Relaxed crystal structures

Sc4Se5 (I4/mmm), relaxed in r2SCAN+rVV10:
{"group": "I4/mmm", "cell": {"a": 3.828, "c": 27.437}, "sites": [["Sc", "4e", 0, 0, 0.0887], ["Sc", "4e", 0, 0, 0.2964], ["Se", "2a", 0, 0, 0], ["Se", "4e", 0, 0, 0.1969], ["Se", "4e", 0, 0, 0.3969]]}

Sc4Se5 (I4/m), relaxed in r2SCAN+rVV10:
{"group": "I4/m", "cell": {"a": 8.525, "c": 5.412}, "sites": [["Sc", "8h", 0.3995, 0.204, 0], ["Se", "8h", 0.2983, 0.9027, 0], ["Se", "2b", 0, 0, 0.5]]}

Sc4Se5 (P-1), relaxed in r2SCAN+rVV10:
{"group": "P-1", "cell": {"a": 6.611, "b": 6.625, "c": 10.815, "alpha": 65.84, "beta": 114.23, "gamma": 99.86}, "sites": [["Sc", "2i", 0.9003, 0.2008, 0.2984], ["Sc", "2i", 0.2938, 0.3989, 0.0987], ["Sc", "2i", 0.3015, 0.3986, 0.5998], ["Sc", "1d", 0.5, 0, 0], ["Sc", "1f", 0.5, 0, 0.5], ["Se", "2i", 0.8968, 0.1999, 0.0491], ["Se", "2i", 0.8998, 0.1995, 0.5526], ["Se", "2i", 0.2969, 0.4063, 0.3475], ["Se", "2i", 0.2978, 0.3992, 0.8491], ["Se", "2i", 0.4949, -0.0018, 0.2496]]}

Sc4Se5 (P21/c), relaxed in r2SCAN+rVV10:
{"group": "P2_1/n", "cell": {"a": 8.553, "b": 10.82, "c": 8.518, "beta": 90.12}, "sites": [["Sc", "4e", 0.5511, 0.1252, 0.1499], ["Sc", "4e", 0.9512, 0.1255, 0.3465], ["Sc", "4e", 0.3484, 0.1268, 0.5508], ["Sc", "4e", 0.7505, 0.125, 0.7549], ["Se", "4e", 0.6503, 0.1269, 0.4519], ["Se", "4e", 0.0509, 0.1244, 0.6522], ["Se", "4e", 0.4458, 0.1251, 0.8517], ["Se", "4e", 0.8493, 0.1244, 0.05], ["Se", "4e", 0.2493, 0.1251, 0.2465]]}

Sc4Se5 (C2/m), relaxed in r2SCAN+rVV10:
{"group": "C2/m", "cell": {"a": 12.708, "b": 3.828, "c": 9.392, "beta": 119.84}, "sites": [["Sc", "4i", 0.2029, 0, 0.8091], ["Sc", "4i", 0.4012, 0, 0.6041], ["Se", "4i", 0.1998, 0, 0.2986], ["Se", "4i", 0.4008, 0, 0.1007], ["Se", "2c", 0, 0, 0.5]]}

Sc4Se5 (C2/m), relaxed in r2SCAN+rVV10:
{"group": "C2/m", "cell": {"a": 6.606, "b": 19.102, "c": 6.386, "beta": 89.55}, "sites": [["Sc", "2a", 0, 0, 0], ["Sc", "4g", 0, 0.1999, 0], ["Sc", "4g", 0, 0.4026, 0], ["Sc", "2c", 0, 0, 0.5], ["Sc", "4h", 0, 0.2002, 0.5], ["Se", "4i", 0.331, 0, 0.2441], ["Se", "8j", 0.3343, 0.1993, 0.2496], ["Se", "8j", 0.3308, 0.3996, 0.253]]}

Sc4Se5 (C2/m), relaxed in r2SCAN+rVV10:
{"group": "C2/m", "cell": {"a": 6.615, "b": 19.072, "c": 18.859, "beta": 89.98}, "sites": [["Sc", "2a", 0, 0, 0], ["Sc", "4g", 0, 0.2001, 0], ["Sc", "4g", 0, 0.4013, 0], ["Sc", "4i", 0.3373, 0, 0.1601], ["Sc", "8j", 0.3351, 0.1996, 0.1614], ["Sc", "4i", 0.3327, 0, 0.3386], ["Sc", "8j", 0.3365, 0.2001, 0.3374], ["Sc", "8j", 0.3404, 0.4016, 0.332], ["Sc", "2c", 0, 0, 0.5], ["Sc", "4h", 0, 0.2014, 0.5], ["Se", "4i", 0.6696, 0, 0.0831], ["Se", "8j", 0.6709, 0.1979, 0.0836], ["Se", "8j", 0.6601, 0.3999, 0.0845], ["Se", "4i", 0.011, 0, 0.2514], ["Se", "8j", 0.0053, 0.2015, 0.2503], ["Se", "8j", -0.0002, 0.4002, 0.25], ["Se", "4i", 0.6735, 0, 0.4149], ["Se", "8j", 0.6683, 0.197, 0.418], ["Se", "8j", 0.6706, 0.3992, 0.4191]]}

Sc4Se5 (C2/c), relaxed in r2SCAN+rVV10:
{"group": "C2/c", "cell": {"a": 11.461, "b": 6.614, "c": 31.255, "beta": 89.99}, "sites": [["Sc", "8f", 0.332, 0.0024, 0], ["Sc", "8f", 0.001, 0.3333, 0.0996], ["Sc", "8f", 0.3338, 0.333, 0.0997], ["Sc", "8f", 0.6657, 0.3354, 0.0996], ["Sc", "8f", 0.0002, 0.6684, 0.1978], ["Sc", "8f", 0.3341, 0.666, 0.203], ["Se", "8f", 0.0002, 0.6709, 0.0493], ["Se", "8f", 0.3353, 0.6655, 0.0495], ["Se", "8f", 0.6642, 0.6646, 0.0491], ["Se", "8f", 0.0008, 0.0057, 0.1509], ["Se", "8f", 0.3311, -0.0014, 0.1503], ["Se", "8f", 0.6689, -0.002, 0.1502], ["Se", "4e", 0, 0.3428, 0.25], ["Se", "8f", 0.3372, 0.3287, 0.25]]}

Sc4Se5 (P-1), relaxed in r2SCAN+rVV10:
{"group": "P-1", "cell": {"a": 6.623, "b": 7.638, "c": 8.552, "alpha": 102.96, "beta": 105.14, "gamma": 73.04}, "sites": [["Sc", "2i", 0.2988, 0.4498, 0.6014], ["Sc", "2i", 0.498, 0.7548, 0.0008], ["Sc", "2i", 0.7016, 0.0494, 0.3978], ["Sc", "2i", 0.9049, 0.3471, 0.802], ["Se", "2i", 0.2, 0.0508, 0.9001], ["Se", "2i", 0.3959, 0.3499, 0.2993], ["Se", "2i", -0.0009, 0.7516, 0.5035], ["Se", "2i", 0.8011, 0.448, 0.1012], ["Se", "2i", 0.6046, 0.1463, 0.7005]]}

Sc4Se5 (C2/m), relaxed in r2SCAN+rVV10:
{"group": "C2/m", "cell": {"a": 6.607, "b": 19.103, "c": 6.603, "beta": 109.15}, "sites": [["Sc", "2a", 0, 0, 0], ["Sc", "4g", 0, 0.1997, 0], ["Sc", "4h", 0, 0.0981, 0.5], ["Sc", "4h", 0, 0.3004, 0.5], ["Sc", "2d", 0, 0.5, 0.5], ["Se", "4i", 0.7502, 0, 0.2504], ["Se", "8j", 0.7482, 0.199, 0.2486], ["Se", "8j", 0.7539, 0.4, 0.2453]]}

Sc4Se5 (P-1), relaxed in r2SCAN+rVV10:
{"group": "P-1", "cell": {"a": 6.614, "b": 7.626, "c": 8.554, "alpha": 102.93, "beta": 97.72, "gamma": 106.47}, "sites": [["Sc", "2i", 0.0978, 0.7009, 0.1966], ["Sc", "2i", 0.2996, 0.5996, 0.6031], ["Sc", "2i", 0.2974, 0.0996, 0.6014], ["Sc", "1d", 0.5, 0, 0], ["Sc", "1e", 0.5, 0.5, 0], ["Se", "2i", 0.203, 0.1508, 0.8998], ["Se", "2i", 0.1949, 0.6525, 0.8976], ["Se", "2i", 0.3953, 0.5477, 0.2992], ["Se", "2i", 0.3961, 0.0518, 0.3], ["Se", "2i", -0.001, 0.7496, 0.5025]]}

Sc4Se5 (C2/c), relaxed in r2SCAN+rVV10:
{"group": "C2/c", "cell": {"a": 6.611, "b": 19.105, "c": 13.199, "beta": 109.09}, "sites": [["Sc", "4e", 0, 0.0997, 0.25], ["Sc", "4e", 0, 0.2995, 0.25], ["Sc", "4e", 0, 0.9003, 0.25], ["Sc", "4a", 0, 0, 0], ["Sc", "8f", 0.0032, 0.1995, 0.0011], ["Sc", "8f", 0.0001, 0.4004, -0.0021], ["Se", "8f", 0.753, 0.0998, 0.3755], ["Se", "8f", 0.7474, 0.2993, 0.3735], ["Se", "8f", 0.7541, 0.4995, 0.3726], ["Se", "8f", 0.7543, 0.7002, 0.3736], ["Se", "8f", 0.746, 0.9008, 0.3744]]}
